Relaxed structures from a DFT study of WO(OH) adsorbed on Si-terminated tetragonal WSi2(112)

They can include metastable forms and reference structures, such as a clean host or a free molecule. Learned potentials proposed many of the starting structures, and made any amorphous part.

A slab (HO2Si60W25), relaxed in rev-vdW-DF2 with the first 48 atoms held:
88
Lattice="12.8777 0 0 -3.2607 9.6582 0 0 0 25" pbc="T T F"
Si 3.079 3.092 6
Si 9.518 3.092 6
Si -0.154 6.311 6
Si 6.285 6.311 6
Si 3.051 9.531 6
Si 9.49 9.531 6
Si 5.51 2.3 6.67
Si 11.949 2.3 6.67
Si 2.276 5.519 6.67
Si 8.715 5.519 6.67
Si -0.957 8.739 6.67
Si 5.482 8.739 6.67
W 1.479 1.485 7.322
W 7.918 1.485 7.322
W 4.685 4.705 7.322
W 11.124 4.705 7.322
W 1.451 7.924 7.322
W 7.89 7.924 7.322
Si 3.887 0.671 7.973
Si 10.326 0.671 7.973
Si 0.654 3.89 7.973
Si 7.093 3.89 7.973
Si 3.86 7.109 7.973
Si 10.299 7.109 7.973
Si 3.085 3.098 8.643
Si 9.524 3.098 8.643
Si -0.148 6.317 8.643
Si 6.29 6.317 8.643
Si 3.057 9.537 8.643
Si 9.496 9.537 8.643
W 5.493 2.283 9.294
W 11.932 2.283 9.294
W 2.26 5.503 9.294
W 8.699 5.503 9.294
W -0.973 8.722 9.294
W 5.465 8.722 9.294
Si 1.462 1.468 9.946
Si 7.901 1.468 9.946
Si 4.668 4.688 9.946
Si 11.107 4.688 9.946
Si 1.435 7.907 9.946
Si 7.874 7.907 9.946
Si 3.893 0.676 10.616
Si 10.332 0.676 10.616
Si 0.66 3.896 10.616
Si 7.099 3.896 10.616
Si 3.866 7.115 10.616
Si 10.304 7.115 10.616
W 3.086 3.087 11.292
W 9.51 3.084 11.322
W -0.162 6.307 11.273
W 6.282 6.33 11.301
W 3.048 9.527 11.252
W 9.496 9.518 11.264
Si 5.511 2.291 11.884
Si 11.951 2.282 11.882
Si 2.266 5.514 11.874
Si 8.699 5.517 11.876
Si -0.967 8.742 11.873
Si 5.462 8.741 11.871
Si 7.901 1.444 12.603
Si 4.675 4.674 12.737
Si 11.124 4.688 12.708
Si 1.431 7.876 12.73
Si 1.46 1.448 12.805
Si 7.89 7.906 12.754
W 3.941 0.693 13.191
W 10.342 0.686 13.175
W 0.677 3.918 13.184
W 7.115 3.912 13.175
W 3.878 7.134 13.173
W 10.327 7.143 13.188
Si 3.081 3.06 13.901
Si 6.285 6.23 13.922
Si -0.15 6.252 13.893
Si 3.033 9.462 13.89
Si 9.487 9.511 13.886
Si 9.48 3.022 14.03
Si 8.918 5.443 14.348
Si 5.652 2.237 14.407
Si 12.021 2.31 14.377
Si 2.474 5.456 14.373
Si -0.707 8.626 14.368
Si 5.743 8.556 14.432
W 7.937 1.415 15.226
O 5.314 9.334 15.857
O 7.819 2.349 16.872
H 7.156 2.945 17.252

A slab (HO2Si60W25), relaxed in rev-vdW-DF2 with the first 48 atoms held:
88
Lattice="12.8777 0 0 -3.2607 9.6582 0 0 0 25" pbc="T T F"
Si 3.079 3.092 6
Si 9.518 3.092 6
Si -0.154 6.311 6
Si 6.285 6.311 6
Si 3.051 9.531 6
Si 9.49 9.531 6
Si 5.51 2.3 6.67
Si 11.949 2.3 6.67
Si 2.276 5.519 6.67
Si 8.715 5.519 6.67
Si -0.957 8.739 6.67
Si 5.482 8.739 6.67
W 1.479 1.485 7.322
W 7.918 1.485 7.322
W 4.685 4.705 7.322
W 11.124 4.705 7.322
W 1.451 7.924 7.322
W 7.89 7.924 7.322
Si 3.887 0.671 7.973
Si 10.326 0.671 7.973
Si 0.654 3.89 7.973
Si 7.093 3.89 7.973
Si 3.86 7.109 7.973
Si 10.299 7.109 7.973
Si 3.085 3.098 8.643
Si 9.524 3.098 8.643
Si -0.148 6.317 8.643
Si 6.29 6.317 8.643
Si 3.057 9.537 8.643
Si 9.496 9.537 8.643
W 5.493 2.283 9.294
W 11.932 2.283 9.294
W 2.26 5.503 9.294
W 8.699 5.503 9.294
W -0.973 8.722 9.294
W 5.465 8.722 9.294
Si 1.462 1.468 9.946
Si 7.901 1.468 9.946
Si 4.668 4.688 9.946
Si 11.107 4.688 9.946
Si 1.435 7.907 9.946
Si 7.874 7.907 9.946
Si 3.893 0.676 10.616
Si 10.332 0.676 10.616
Si 0.66 3.896 10.616
Si 7.099 3.896 10.616
Si 3.866 7.115 10.616
Si 10.304 7.115 10.616
W 3.082 3.082 11.268
W 9.511 3.085 11.251
W -0.158 6.304 11.324
W 6.291 6.309 11.29
W 3.045 9.525 11.274
W 9.486 9.544 11.294
Si 5.503 2.299 11.873
Si 11.928 2.301 11.857
Si 2.276 5.508 11.878
Si 8.716 5.508 11.882
Si -0.977 8.735 11.876
Si 5.471 8.736 11.876
Si 11.105 4.662 12.58
Si 7.905 1.448 12.749
Si 1.457 7.904 12.713
Si 7.886 7.899 12.74
Si 1.478 1.465 12.751
Si 4.665 4.666 12.799
W 3.917 0.707 13.185
W 10.35 0.702 13.181
W 0.664 3.909 13.191
W 7.139 3.913 13.187
W 3.885 7.139 13.188
W 10.323 7.125 13.18
Si 3.072 3.062 13.894
Si 9.511 3.056 13.904
Si 6.289 6.282 13.897
Si 3.057 9.482 13.892
Si 9.502 9.459 13.92
Si -0.198 6.234 14.072
Si -0.71 8.628 14.34
Si -0.676 2.138 14.391
Si 5.737 2.207 14.366
Si 2.385 5.498 14.361
Si 8.839 5.476 14.407
Si 5.677 8.683 14.373
W 11.078 4.756 15.313
O 11.852 2.756 16.003
H 11.189 2.273 16.539
O 10.957 5.327 16.941

A slab (HO2Si60W25), relaxed in rev-vdW-DF2 with the first 48 atoms held:
88
Lattice="12.8777 0 0 -3.2607 9.6582 0 0 0 25" pbc="T T F"
Si 3.079 3.092 6
Si 9.518 3.092 6
Si -0.154 6.311 6
Si 6.285 6.311 6
Si 3.051 9.531 6
Si 9.49 9.531 6
Si 5.51 2.3 6.67
Si 11.949 2.3 6.67
Si 2.276 5.519 6.67
Si 8.715 5.519 6.67
Si -0.957 8.739 6.67
Si 5.482 8.739 6.67
W 1.479 1.485 7.322
W 7.918 1.485 7.322
W 4.685 4.705 7.322
W 11.124 4.705 7.322
W 1.451 7.924 7.322
W 7.89 7.924 7.322
Si 3.887 0.671 7.973
Si 10.326 0.671 7.973
Si 0.654 3.89 7.973
Si 7.093 3.89 7.973
Si 3.86 7.109 7.973
Si 10.299 7.109 7.973
Si 3.085 3.098 8.643
Si 9.524 3.098 8.643
Si -0.148 6.317 8.643
Si 6.29 6.317 8.643
Si 3.057 9.537 8.643
Si 9.496 9.537 8.643
W 5.493 2.283 9.294
W 11.932 2.283 9.294
W 2.26 5.503 9.294
W 8.699 5.503 9.294
W -0.973 8.722 9.294
W 5.465 8.722 9.294
Si 1.462 1.468 9.946
Si 7.901 1.468 9.946
Si 4.668 4.688 9.946
Si 11.107 4.688 9.946
Si 1.435 7.907 9.946
Si 7.874 7.907 9.946
Si 3.893 0.676 10.616
Si 10.332 0.676 10.616
Si 0.66 3.896 10.616
Si 7.099 3.896 10.616
Si 3.866 7.115 10.616
Si 10.304 7.115 10.616
W 3.051 9.525 11.249
W 3.084 3.101 11.313
W 9.51 3.091 11.303
W -0.158 6.312 11.276
W 6.274 6.31 11.264
W 9.488 9.532 11.269
Si 5.496 2.287 11.871
Si 11.931 2.292 11.887
Si 2.283 5.517 11.88
Si 8.698 5.535 11.878
Si -0.965 8.731 11.869
Si 5.495 8.718 11.92
Si 7.913 1.462 12.52
Si 1.433 1.462 12.747
Si 11.102 4.702 12.726
Si 1.408 7.913 12.729
Si 4.657 4.698 12.784
Si 7.834 7.912 12.844
W 3.9 0.688 13.173
W 10.339 0.713 13.22
W 0.669 3.933 13.184
W 7.113 3.883 13.181
W 3.9 7.151 13.201
W 10.321 7.154 13.177
Si 3.007 9.559 13.846
Si 2.971 3.079 13.924
Si -0.221 6.314 13.895
Si 6.268 6.282 13.878
Si 9.447 9.534 13.886
Si 9.535 3.09 14.023
Si 12 2.37 14.38
Si 8.783 5.567 14.375
Si 2.158 5.814 14.363
Si -0.989 8.891 14.37
Si 5.272 2.521 14.493
Si 5.358 8.979 14.648
W 7.671 1.739 14.947
O 6.076 2.228 15.969
O 5.6 8.523 16.246
H 5.213 7.668 16.503

A slab (HO2Si60W25), relaxed in rev-vdW-DF2 with the first 48 atoms held:
88
Lattice="12.8777 0 0 -3.2607 9.6582 0 0 0 25" pbc="T T F"
Si 3.079 3.092 6
Si 9.518 3.092 6
Si -0.154 6.311 6
Si 6.285 6.311 6
Si 3.051 9.531 6
Si 9.49 9.531 6
Si 5.51 2.3 6.67
Si 11.949 2.3 6.67
Si 2.276 5.519 6.67
Si 8.715 5.519 6.67
Si -0.957 8.739 6.67
Si 5.482 8.739 6.67
W 1.479 1.485 7.322
W 7.918 1.485 7.322
W 4.685 4.705 7.322
W 11.124 4.705 7.322
W 1.451 7.924 7.322
W 7.89 7.924 7.322
Si 3.887 0.671 7.973
Si 10.326 0.671 7.973
Si 0.654 3.89 7.973
Si 7.093 3.89 7.973
Si 3.86 7.109 7.973
Si 10.299 7.109 7.973
Si 3.085 3.098 8.643
Si 9.524 3.098 8.643
Si -0.148 6.317 8.643
Si 6.29 6.317 8.643
Si 3.057 9.537 8.643
Si 9.496 9.537 8.643
W 5.493 2.283 9.294
W 11.932 2.283 9.294
W 2.26 5.503 9.294
W 8.699 5.503 9.294
W -0.973 8.722 9.294
W 5.465 8.722 9.294
Si 1.462 1.468 9.946
Si 7.901 1.468 9.946
Si 4.668 4.688 9.946
Si 11.107 4.688 9.946
Si 1.435 7.907 9.946
Si 7.874 7.907 9.946
Si 3.893 0.676 10.616
Si 10.332 0.676 10.616
Si 0.66 3.896 10.616
Si 7.099 3.896 10.616
Si 3.866 7.115 10.616
Si 10.304 7.115 10.616
W 3.082 3.096 11.297
W 9.511 3.09 11.328
W -0.162 6.306 11.273
W 6.277 6.322 11.286
W 3.046 9.525 11.256
W 9.495 9.523 11.272
Si 5.507 2.286 11.852
Si 11.946 2.277 11.876
Si 2.272 5.516 11.875
Si 8.701 5.521 11.882
Si -0.957 8.725 11.875
Si 5.472 8.738 11.883
Si 7.878 1.471 12.574
Si 11.109 4.706 12.712
Si 1.447 1.466 12.773
Si 4.664 4.702 12.768
Si 1.413 7.911 12.757
Si 7.864 7.917 12.762
W 3.925 0.686 13.172
W 10.341 0.7 13.177
W 0.686 3.923 13.187
W 7.111 3.898 13.193
W 3.883 7.141 13.183
W 10.323 7.141 13.188
Si 3.032 3.092 13.911
Si -0.209 6.318 13.889
Si 6.284 6.306 13.898
Si 3.032 9.52 13.903
Si 9.433 9.539 13.901
Si 9.45 3.038 14.092
Si 11.861 2.521 14.346
Si 5.394 2.467 14.396
Si 8.758 5.57 14.367
Si 2.175 5.76 14.369
Si 5.486 8.808 14.4
Si -1.034 8.957 14.371
W 8.01 1.384 15.303
O 5.961 2.085 16.026
H 6.088 2.859 16.613
O 8.535 1.293 16.95
